Relaxed surfaces of NC21 (P-1)

Miller indices refer to the conventional cell with roughly a = 8.8 Å, b = 13.0 Å, c = 6.1 Å, alpha = 117.1°, beta = 43.7°, gamma = 93.0°. A slab's termination, or an adsorbate's site, needn't be the most stable one. Unless it was free, the lattice is the bulk crystal's, which may come from another functional.

A (001) slab (168 C and 8 N atoms), relaxed in r2SCAN+rVV10:
176
Lattice="8.8286 0 0 -0.6725 12.9336 0 0 0 23.042" pbc="T T F"
C 3.771 0.201 6.508
C 7.511 0.396 6.508
C 6.155 0.789 6.505
N 1.049 0.995 6.521
C 8.521 1.364 6.51
C 3.41 1.575 6.507
C 2.059 1.96 6.511
C 5.803 2.158 6.502
C 4.435 2.553 6.502
C 8.178 2.734 6.503
C 6.821 3.134 6.499
C 1.723 3.326 6.503
C 0.363 3.73 6.501
C 4.104 3.924 6.498
C 2.746 4.307 6.498
C 6.483 4.515 6.495
C 5.126 4.908 6.496
C 0.029 5.093 6.495
C 7.497 5.497 6.494
C 2.406 5.686 6.496
C 1.051 6.081 6.495
C 4.787 6.281 6.496
C 3.425 6.67 6.496
C 7.161 6.869 6.495
C 5.806 7.264 6.496
C 0.714 7.454 6.496
C 8.182 7.858 6.496
C 3.086 8.042 6.5
C 1.729 8.436 6.5
C 5.466 8.643 6.501
C 4.108 9.027 6.503
C 7.849 9.221 6.5
C 6.489 9.625 6.503
C 1.392 9.817 6.503
C 0.034 10.217 6.501
C 3.777 10.398 6.509
C 2.41 10.793 6.506
C 6.154 10.991 6.509
C 4.803 11.376 6.511
C -0.309 11.587 6.506
N 7.164 11.956 6.505
C 2.058 12.163 6.509
C 0.702 12.554 6.511
C 4.442 12.751 6.509
C 8.788 0.012 9.849
C 2.008 1.975 9.849
C 0.651 2.368 9.849
C 0.312 3.741 9.85
C 7.778 4.13 9.849
C 2.686 4.329 9.85
C 1.331 4.725 9.849
C 3.707 5.318 9.849
C 0.991 6.103 9.849
C 3.374 6.681 9.847
C 2.015 7.084 9.847
C 4.387 7.677 9.846
C 1.679 8.451 9.847
C 4.044 9.047 9.846
N 2.689 9.416 9.836
C 3.703 0.194 9.857
C 2.345 0.594 9.851
C 6.075 0.786 9.855
C 4.716 1.19 9.855
C 8.457 1.384 9.85
C 7.099 1.767 9.851
C 4.382 2.553 9.852
C 3.022 2.957 9.85
C 6.759 3.146 9.85
C 5.404 3.541 9.85
C 5.068 4.914 9.85
C 7.439 5.502 9.851
C 6.082 5.896 9.851
C 8.461 6.487 9.851
C 5.745 7.277 9.851
C 8.131 7.858 9.853
C 6.763 8.253 9.852
C 0.327 8.836 9.853
C 6.41 9.623 9.854
C 5.055 10.015 9.854
C -0.034 10.21 9.852
C 7.451 10.594 9.852
C 2.363 10.79 9.851
C 1.007 11.182 9.85
N 4.728 11.388 9.869
C 3.373 11.757 9.859
C 7.09 11.968 9.851
C 5.739 12.353 9.857
C 0.655 12.551 9.851
C 8.758 0.019 13.193
C 7.398 0.422 13.192
C 2.306 0.612 13.193
C 0.951 1.007 13.192
C 4.688 1.207 13.193
C 3.325 1.596 13.192
C 7.061 1.795 13.192
C 5.707 2.19 13.192
C 0.615 2.38 13.192
C 8.083 2.783 13.19
C 2.986 2.968 13.193
C 1.629 3.362 13.193
C 5.366 3.569 13.191
C 4.009 3.953 13.192
C 7.749 4.147 13.187
C 6.39 4.55 13.187
C 1.292 4.743 13.191
C -0.065 5.143 13.185
C 3.678 5.324 13.193
C 2.31 5.719 13.191
C 6.054 5.917 13.185
C 4.703 6.302 13.191
C 8.42 6.513 13.183
N 7.065 6.882 13.173
C 1.958 7.088 13.192
C 0.602 7.48 13.191
C 4.342 7.676 13.19
C 2.999 8.06 13.19
C 6.738 8.256 13.188
C 5.383 8.647 13.188
N 0.276 8.854 13.206
C 7.749 9.223 13.196
C 2.637 9.434 13.189
C 1.286 9.819 13.195
C 5.03 10.017 13.19
C 3.662 10.412 13.189
C 7.406 10.593 13.196
C 6.048 10.993 13.191
C 0.95 11.186 13.195
C -0.409 11.589 13.195
C 3.332 11.783 13.191
C 1.974 12.167 13.193
C 5.711 12.374 13.191
C 4.354 12.768 13.191
C 3.608 0.244 16.547
C 7.34 0.429 16.546
C 5.983 0.822 16.547
C 0.891 1.029 16.544
C 8.361 1.413 16.544
C 3.274 1.606 16.541
C 1.914 2.01 16.539
C 5.645 2.202 16.543
C 4.287 2.602 16.539
C 8.031 2.784 16.54
C 6.663 3.179 16.54
C 1.578 3.377 16.531
C 0.227 3.762 16.535
C 3.944 3.972 16.532
N 2.588 4.342 16.521
C 6.31 4.548 16.537
C 4.955 4.94 16.534
C -0.134 5.136 16.534
C 7.351 5.519 16.533
C 2.262 5.716 16.531
C 0.906 6.107 16.533
N 4.629 6.314 16.537
C 3.273 6.683 16.536
C 6.99 6.894 16.531
C 5.639 7.279 16.533
C 0.555 7.477 16.536
C 8.016 7.872 16.533
C 2.93 8.053 16.541
C 1.573 8.453 16.539
C 5.304 8.646 16.539
C 3.944 9.049 16.542
C 7.685 9.243 16.539
C 6.328 9.627 16.541
C 1.236 9.835 16.542
C -0.121 10.228 16.542
C 3.611 10.412 16.546
C 2.25 10.816 16.546
C 5.987 11.006 16.546
C 4.633 11.401 16.547
C -0.46 11.601 16.546
C 7.006 11.989 16.546
C 1.913 12.189 16.547
C 0.559 12.584 16.546
C 4.296 12.773 16.548
